Relaxed structures: KLaZr2O6

In KLaZr2O6, a fraction x of the Zr atoms was replaced by Hf. Every composition used one cell of 10 atoms with 2 of these sites, and the atoms and the lattice relaxed.

KLaZr2O6 (C2/m), relaxed in r2SCAN-L (VASP):
{"group": "C2/m", "cell": {"a": 11.881, "b": 5.754, "c": 6.039, "beta": 113.26}, "sites": [["K", "2a", 0, 0, 0], ["La", "2d", 0, 0.5, 0.5], ["O", "4i", 0.1357, 0.5, 0.2996], ["O", "8j", 0.1392, 0.2554, 0.8243], ["Zr", "4i", 0.2254, 0.5, 0.0979]]}

KLaZr2O6 (C2/m), relaxed in vdW-DF2 (SIESTA):
{"group": "C2/m", "cell": {"a": 12.089, "b": 5.887, "c": 6.139, "beta": 113.19}, "sites": [["K", "2a", 0, 0, 0], ["La", "2d", 0, 0.5, 0.5], ["O", "4i", 0.1392, 0.5, 0.3051], ["O", "8j", 0.1386, 0.2552, 0.8258], ["Zr", "4i", 0.2269, 0.5, 0.1004]]}

KLaHfZrO6 (Cm), relaxed in PBEsol (VASP):
{"group": "Cm", "cell": {"a": 11.781, "b": 5.694, "c": 6.012, "beta": 112.95}, "sites": [["Hf", "2a", 0.2241, 0.5, 0.0922], ["K", "2a", 0.0038, 0, 0.0102], ["La", "2a", 0.0001, 0.5, 0.4985], ["O", "2a", 0.1325, 0.5, 0.2915], ["O", "2a", 0.3662, 0, 0.7024], ["O", "4b", 0.1399, 0.2572, 0.8237], ["O", "4b", 0.359, 0.2463, 0.177], ["Zr", "2a", 0.2755, 0, 0.9037]]}

KLaHfZrO6 (Cm), relaxed in r2SCAN-L (VASP):
{"group": "Cm", "cell": {"a": 11.845, "b": 5.725, "c": 6.033, "beta": 112.97}, "sites": [["Hf", "2a", 0.2246, 0.5, 0.0926], ["K", "2a", 0.0051, 0, 0.0139], ["La", "2a", 0.0001, 0.5, 0.4979], ["O", "2a", 0.1333, 0.5, 0.2918], ["O", "2a", 0.3647, 0, 0.7004], ["O", "4b", 0.1397, 0.257, 0.8244], ["O", "4b", 0.359, 0.2469, 0.176], ["Zr", "2a", 0.2749, 0, 0.9024]]}

KLaHfZrO6 (Cm), relaxed in vdW-DF2 (SIESTA):
{"group": "Cm", "cell": {"a": 12.052, "b": 5.859, "c": 6.135, "beta": 112.94}, "sites": [["Hf", "2a", 0.2259, 0.5, 0.0952], ["K", "2a", 0.0061, 0, 0.0169], ["La", "2a", 0.4998, 0, 0.4983], ["O", "2a", 0.1367, 0.5, 0.2968], ["O", "2a", 0.3609, 0, 0.694], ["O", "4b", 0.1391, 0.2569, 0.8256], ["O", "4b", 0.3596, 0.2468, 0.174], ["Zr", "2a", 0.2733, 0, 0.8994]]}

KLaHf2O6 (C2/m), relaxed in r2SCAN (VASP):
{"group": "C2/m", "cell": {"a": 11.809, "b": 5.687, "c": 6.032, "beta": 112.56}, "sites": [["Hf", "4i", 0.2238, 0.5, 0.0912], ["K", "2a", 0, 0, 0], ["La", "2d", 0, 0.5, 0.5], ["O", "4i", 0.1311, 0.5, 0.2873], ["O", "8j", 0.1426, 0.255, 0.8236]]}

KLaHf2O6 (C2/m), relaxed in PBEsol (VASP):
{"group": "C2/m", "cell": {"a": 11.752, "b": 5.666, "c": 6.01, "beta": 112.64}, "sites": [["Hf", "4i", 0.2233, 0.5, 0.0908], ["K", "2a", 0, 0, 0], ["La", "2d", 0, 0.5, 0.5], ["O", "4i", 0.13, 0.5, 0.2874], ["O", "8j", 0.1419, 0.2551, 0.8223]]}

KLaHf2O6 (C2/m), relaxed in r2SCAN-L (VASP):
{"group": "C2/m", "cell": {"a": 11.819, "b": 5.693, "c": 6.027, "beta": 112.66}, "sites": [["Hf", "4i", 0.224, 0.5, 0.0919], ["K", "2a", 0, 0, 0], ["La", "2d", 0, 0.5, 0.5], ["O", "4i", 0.1317, 0.5, 0.2895], ["O", "8j", 0.1418, 0.2547, 0.8236]]}

KLaHf2O6 (C2/m), relaxed in vdW-DF2 (SIESTA):
{"group": "C2/m", "cell": {"a": 12.032, "b": 5.827, "c": 6.128, "beta": 112.68}, "sites": [["Hf", "4i", 0.2257, 0.5, 0.0954], ["K", "2a", 0, 0, 0], ["La", "2d", 0, 0.5, 0.5], ["O", "4i", 0.1362, 0.5, 0.2969], ["O", "8j", 0.1409, 0.2548, 0.8256]]}
